Relaxed structures from a DFT study of CNH adsorbed on Rh(111)

They can include metastable forms and reference structures, such as a clean host or a free molecule. Learned potentials proposed many of the starting structures, and made any amorphous part.

A slab (CHNRh64), relaxed in rev-vdW-DF2 with the first 32 atoms held:
67
Lattice="10.7803 0 0 -5.3901 9.336 0 0 0 22.5" pbc="T T F"
Rh 0 1.556 6
Rh 2.695 1.556 6
Rh 5.39 1.556 6
Rh 8.085 1.556 6
Rh -1.347 3.89 6
Rh 1.347 3.89 6
Rh 4.043 3.89 6
Rh 6.738 3.89 6
Rh -2.695 6.224 6
Rh 0 6.224 6
Rh 2.695 6.224 6
Rh 5.39 6.224 6
Rh -4.043 8.558 6
Rh -1.348 8.558 6
Rh 1.348 8.558 6
Rh 4.043 8.558 6
Rh 1.347 0.778 8.2
Rh 4.043 0.778 8.2
Rh 6.738 0.778 8.2
Rh 9.433 0.778 8.2
Rh 0 3.112 8.2
Rh 2.695 3.112 8.2
Rh 5.39 3.112 8.2
Rh 8.085 3.112 8.2
Rh -1.347 5.446 8.2
Rh 1.347 5.446 8.2
Rh 4.043 5.446 8.2
Rh 6.738 5.446 8.2
Rh -2.695 7.78 8.2
Rh 0 7.78 8.2
Rh 2.695 7.78 8.2
Rh 5.39 7.78 8.2
Rh 2.689 0.002 10.368
Rh 5.385 0 10.365
Rh 8.078 0.002 10.364
Rh 10.776 0.005 10.364
Rh -1.348 2.341 10.37
Rh 1.339 2.34 10.363
Rh 4.035 2.337 10.363
Rh 6.733 2.336 10.363
Rh -2.695 4.671 10.366
Rh -0.004 4.673 10.37
Rh 2.686 4.673 10.363
Rh 5.384 4.671 10.365
Rh -1.353 6.999 10.363
Rh 1.343 6.998 10.367
Rh 4.035 7.003 10.363
Rh 6.735 7.004 10.362
Rh -0.008 1.527 12.526
Rh 2.689 1.558 12.533
Rh 5.38 1.56 12.528
Rh 8.071 1.555 12.53
Rh 4.034 3.893 12.532
Rh 6.728 3.889 12.529
Rh -2.736 6.245 12.526
Rh 2.716 6.244 12.526
Rh 5.38 6.226 12.528
Rh -4.051 8.563 12.529
Rh -1.351 8.561 12.533
Rh 1.336 8.563 12.533
Rh 4.034 8.561 12.527
Rh -1.388 3.88 12.592
Rh 1.371 3.874 12.61
Rh -0.013 6.263 12.61
C 0.034 4.697 13.921
N -0.061 4.532 15.152
H -0.338 5.261 15.815

A slab (CHNRh64), relaxed in rev-vdW-DF2 with the first 32 atoms held:
67
Lattice="10.7803 0 0 -5.3901 9.336 0 0 0 22.5" pbc="T T F"
Rh 0 1.556 6
Rh 2.695 1.556 6
Rh 5.39 1.556 6
Rh 8.085 1.556 6
Rh -1.347 3.89 6
Rh 1.347 3.89 6
Rh 4.043 3.89 6
Rh 6.738 3.89 6
Rh -2.695 6.224 6
Rh 0 6.224 6
Rh 2.695 6.224 6
Rh 5.39 6.224 6
Rh -4.043 8.558 6
Rh -1.348 8.558 6
Rh 1.348 8.558 6
Rh 4.043 8.558 6
Rh 1.347 0.778 8.2
Rh 4.043 0.778 8.2
Rh 6.738 0.778 8.2
Rh 9.433 0.778 8.2
Rh 0 3.112 8.2
Rh 2.695 3.112 8.2
Rh 5.39 3.112 8.2
Rh 8.085 3.112 8.2
Rh -1.347 5.446 8.2
Rh 1.347 5.446 8.2
Rh 4.043 5.446 8.2
Rh 6.738 5.446 8.2
Rh -2.695 7.78 8.2
Rh 0 7.78 8.2
Rh 2.695 7.78 8.2
Rh 5.39 7.78 8.2
Rh 2.687 0.004 10.363
Rh 5.384 0.002 10.362
Rh 8.081 0.012 10.384
Rh 10.771 0.012 10.366
Rh -1.347 2.343 10.364
Rh 1.339 2.341 10.359
Rh 4.037 2.336 10.366
Rh 6.741 2.331 10.382
Rh 0 4.665 10.363
Rh 2.686 4.668 10.362
Rh 5.391 4.668 10.361
Rh 8.084 4.663 10.366
Rh -1.353 7.002 10.364
Rh 1.339 7.006 10.364
Rh 4.037 7.009 10.359
Rh 6.731 7.006 10.369
Rh 2.685 1.56 12.539
Rh 5.353 1.555 12.53
Rh 1.372 3.913 12.527
Rh 4.031 3.897 12.527
Rh 6.694 3.915 12.527
Rh -2.702 6.23 12.532
Rh -0.015 6.224 12.535
Rh 2.688 6.228 12.527
Rh 5.38 6.231 12.528
Rh 1.325 8.542 12.53
Rh 4.034 8.526 12.523
Rh -4.05 8.561 12.534
Rh -1.36 8.559 12.528
Rh 0.041 1.535 12.619
Rh 8.016 1.533 12.594
Rh -1.359 3.937 12.616
C -1.302 2.359 13.837
N 8.711 2.009 14.801
H 8.963 1.191 15.371

A slab (CHNRh64), relaxed in rev-vdW-DF2 with the first 32 atoms held:
67
Lattice="10.7803 0 0 -5.3901 9.336 0 0 0 22.5" pbc="T T F"
Rh 0 1.556 6
Rh 2.695 1.556 6
Rh 5.39 1.556 6
Rh 8.085 1.556 6
Rh -1.347 3.89 6
Rh 1.347 3.89 6
Rh 4.043 3.89 6
Rh 6.738 3.89 6
Rh -2.695 6.224 6
Rh 0 6.224 6
Rh 2.695 6.224 6
Rh 5.39 6.224 6
Rh -4.043 8.558 6
Rh -1.348 8.558 6
Rh 1.348 8.558 6
Rh 4.043 8.558 6
Rh 1.347 0.778 8.2
Rh 4.043 0.778 8.2
Rh 6.738 0.778 8.2
Rh 9.433 0.778 8.2
Rh 0 3.112 8.2
Rh 2.695 3.112 8.2
Rh 5.39 3.112 8.2
Rh 8.085 3.112 8.2
Rh -1.347 5.446 8.2
Rh 1.347 5.446 8.2
Rh 4.043 5.446 8.2
Rh 6.738 5.446 8.2
Rh -2.695 7.78 8.2
Rh 0 7.78 8.2
Rh 2.695 7.78 8.2
Rh 5.39 7.78 8.2
Rh -0.003 0.005 10.365
Rh 2.697 0.006 10.367
Rh 5.381 0.006 10.362
Rh 8.078 0.005 10.363
Rh 1.348 2.34 10.363
Rh 4.037 2.335 10.37
Rh 6.728 2.339 10.363
Rh 9.427 2.338 10.368
Rh -0.003 4.67 10.362
Rh 2.692 4.666 10.366
Rh 5.384 4.665 10.37
Rh 8.078 4.67 10.364
Rh -1.352 7.008 10.363
Rh 1.342 7.006 10.365
Rh 4.039 7.006 10.363
Rh 6.732 7.007 10.364
Rh -0.005 1.558 12.533
Rh 8.08 1.56 12.533
Rh -1.356 3.895 12.529
Rh 1.309 3.915 12.526
Rh 6.759 3.911 12.526
Rh -2.702 6.23 12.527
Rh -0.007 6.232 12.528
Rh 2.691 6.233 12.529
Rh 5.384 6.237 12.53
Rh -1.354 8.53 12.526
Rh -4.053 8.565 12.533
Rh 1.341 8.564 12.532
Rh 4.034 8.565 12.528
Rh 2.655 1.548 12.61
Rh 5.415 1.544 12.611
Rh 4.031 3.931 12.592
C 4.035 2.291 13.921
N 4.127 2.461 15.152
H 3.35 2.358 15.81

A slab (CHNRh64), relaxed in rev-vdW-DF2 with the first 32 atoms held:
67
Lattice="10.7803 0 0 -5.3901 9.336 0 0 0 22.5" pbc="T T F"
Rh 0 1.556 6
Rh 2.695 1.556 6
Rh 5.39 1.556 6
Rh 8.085 1.556 6
Rh -1.347 3.89 6
Rh 1.347 3.89 6
Rh 4.043 3.89 6
Rh 6.738 3.89 6
Rh -2.695 6.224 6
Rh 0 6.224 6
Rh 2.695 6.224 6
Rh 5.39 6.224 6
Rh -4.043 8.558 6
Rh -1.348 8.558 6
Rh 1.348 8.558 6
Rh 4.043 8.558 6
Rh 1.347 0.778 8.2
Rh 4.043 0.778 8.2
Rh 6.738 0.778 8.2
Rh 9.433 0.778 8.2
Rh 0 3.112 8.2
Rh 2.695 3.112 8.2
Rh 5.39 3.112 8.2
Rh 8.085 3.112 8.2
Rh -1.347 5.446 8.2
Rh 1.347 5.446 8.2
Rh 4.043 5.446 8.2
Rh 6.738 5.446 8.2
Rh -2.695 7.78 8.2
Rh 0 7.78 8.2
Rh 2.695 7.78 8.2
Rh 5.39 7.78 8.2
Rh 2.689 0.003 10.367
Rh 5.382 0.004 10.365
Rh 8.08 0 10.364
Rh 10.773 -0.001 10.366
Rh 1.345 2.34 10.366
Rh 4.038 2.332 10.354
Rh 6.727 2.34 10.366
Rh 9.426 2.338 10.361
Rh -0.003 4.673 10.364
Rh 2.696 4.671 10.376
Rh 5.381 4.673 10.372
Rh 8.075 4.674 10.366
Rh -4.044 7.007 10.355
Rh -1.356 7.007 10.365
Rh 1.342 7.005 10.361
Rh 4.041 6.999 10.377
Rh -0.009 1.562 12.527
Rh 2.687 1.568 12.528
Rh 5.375 1.569 12.528
Rh 8.074 1.562 12.528
Rh -1.358 3.897 12.528
Rh 1.307 3.883 12.533
Rh 6.757 3.878 12.537
Rh -2.715 6.23 12.528
Rh -0.015 6.23 12.528
Rh -4.056 8.56 12.528
Rh -1.359 8.565 12.533
Rh 1.334 8.569 12.528
Rh 4.028 8.596 12.534
Rh 4.03 3.881 12.611
Rh 5.388 6.239 12.614
Rh 2.647 6.253 12.598
C 4.091 5.419 13.962
N 3.979 5.578 15.189
H 3.56 4.895 15.825

A slab (CHNRh64), relaxed in rev-vdW-DF2 with the first 32 atoms held:
67
Lattice="10.7803 0 0 -5.3901 9.336 0 0 0 22.5" pbc="T T F"
Rh 0 1.556 6
Rh 2.695 1.556 6
Rh 5.39 1.556 6
Rh 8.085 1.556 6
Rh -1.347 3.89 6
Rh 1.347 3.89 6
Rh 4.043 3.89 6
Rh 6.738 3.89 6
Rh -2.695 6.224 6
Rh 0 6.224 6
Rh 2.695 6.224 6
Rh 5.39 6.224 6
Rh -4.043 8.558 6
Rh -1.348 8.558 6
Rh 1.348 8.558 6
Rh 4.043 8.558 6
Rh 1.347 0.778 8.2
Rh 4.043 0.778 8.2
Rh 6.738 0.778 8.2
Rh 9.433 0.778 8.2
Rh 0 3.112 8.2
Rh 2.695 3.112 8.2
Rh 5.39 3.112 8.2
Rh 8.085 3.112 8.2
Rh -1.347 5.446 8.2
Rh 1.347 5.446 8.2
Rh 4.043 5.446 8.2
Rh 6.738 5.446 8.2
Rh -2.695 7.78 8.2
Rh 0 7.78 8.2
Rh 2.695 7.78 8.2
Rh 5.39 7.78 8.2
Rh 2.688 0.005 10.364
Rh 5.382 0.003 10.363
Rh 1.345 2.342 10.365
Rh 4.036 2.334 10.356
Rh 6.729 2.338 10.365
Rh 9.426 2.338 10.362
Rh -0.001 4.673 10.362
Rh 2.699 4.67 10.377
Rh 5.382 4.672 10.369
Rh 8.077 4.673 10.365
Rh -4.046 7.008 10.356
Rh -1.354 7.008 10.363
Rh 1.353 7 10.395
Rh 4.045 6.998 10.373
Rh 2.691 9.334 10.363
Rh 5.381 9.334 10.367
Rh -0.007 1.562 12.527
Rh 2.686 1.572 12.527
Rh 5.373 1.569 12.532
Rh 8.078 1.56 12.527
Rh -1.354 3.897 12.528
Rh 1.306 3.88 12.529
Rh 6.77 3.871 12.537
Rh -2.72 6.232 12.531
Rh -0.042 6.232 12.531
Rh -4.061 8.56 12.527
Rh -1.369 8.569 12.53
Rh 1.318 8.591 12.532
Rh 4.03 8.597 12.533
Rh 4.059 3.862 12.625
Rh 5.411 6.226 12.62
Rh 2.596 6.282 12.616
C 4.071 5.427 13.864
N 3.348 5.915 14.799
H 2.759 5.285 15.358
